Relaxed structures: Aem2 Bi2TeO5(100) on R3m MoS2(0001)

1 cell of Bi2TeO5(100) on 5 of MoS2(0001), with [001] along [10-10]; the film is strained by +0.2% and −3.4% in the plane and +1.9% along its normal. The learned potential PET-MAD placed the film on the substrate, for up to three pairs of terminations. DFT then relaxed up to 6 Å on each side of the interface, with the rest of the substrate held and the rest of the film rigid, and the same atoms of each slab alone.

The strained slab of Aem2 Bi2TeO5(100) alone (16 Bi, 40 O and 8 Te atoms), relaxed in r2SCAN+rVV10:
64
Lattice="0 5.5037 0 -7.9439 -2.7519 0 0 0 35.84" pbc="T T F"
O -4.584 -0.747 7.104
O -1.574 3.873 7.075
Bi -3.532 2.771 7.467
Te -6.201 -0.018 7.66
Te -0.822 -0.068 7.754
O -5.682 1.771 7.842
O -2.294 0.942 8.294
O -6.176 -0.509 9.467
O -3.458 3.222 9.491
O -0.443 4.822 9.473
Bi -3.689 -0.348 10.472
Bi -6.211 2.556 10.725
Bi -1.039 2.689 10.683
O -2.197 4.212 11.733
O -4.935 -1.421 11.808
O -7.55 0.963 11.922
O -7.548 -1.793 11.98
O -4.977 1.385 12.169
O -2.151 1.494 12.21
Bi -6.204 -0.175 13.222
Bi -0.992 -0.089 13.249
Bi -3.607 2.453 13.417
O -3.514 0.522 14.42
O -6.734 1.748 14.731
O -0.277 1.791 14.724
O -5.293 -1.455 15.52
O -2.358 3.513 15.519
Te -6.358 2.699 16.277
Te -0.862 2.683 16.268
Bi -3.599 -0.155 16.391
O -5.007 1.599 16.996
O -1.7 1.179 17.054
O -1.688 3.927 18.592
O -5 -1.15 18.662
Bi -3.598 2.599 19.256
Te -0.86 -0.069 19.381
Te -6.35 -0.049 19.379
O -2.367 0.754 20.118
O -5.287 1.301 20.137
O -6.732 -0.992 20.926
O -0.284 4.551 20.932
O -3.506 3.273 21.229
Bi -3.604 -0.302 22.226
Bi -6.204 2.575 22.427
Bi -0.992 2.664 22.403
O -2.147 4.25 23.438
O -4.975 -1.368 23.476
O -7.548 -1.793 23.726
O -7.55 0.963 23.668
O -4.977 1.385 23.916
O -2.151 1.494 23.956
Bi -6.199 -0.173 24.955
Bi -0.988 -0.101 25.002
Bi -3.615 2.486 25.144
O -3.554 0.571 26.205
O -6.861 1.79 26.398
O -0.275 1.756 26.462
O -5.097 -1.695 27.216
O -2.105 3.756 27.211
Te -0.833 2.644 28.017
Te -6.359 2.654 27.981
Bi -3.593 -0.068 28.162
O -5.267 1.327 28.732
O -1.895 1.302 28.772
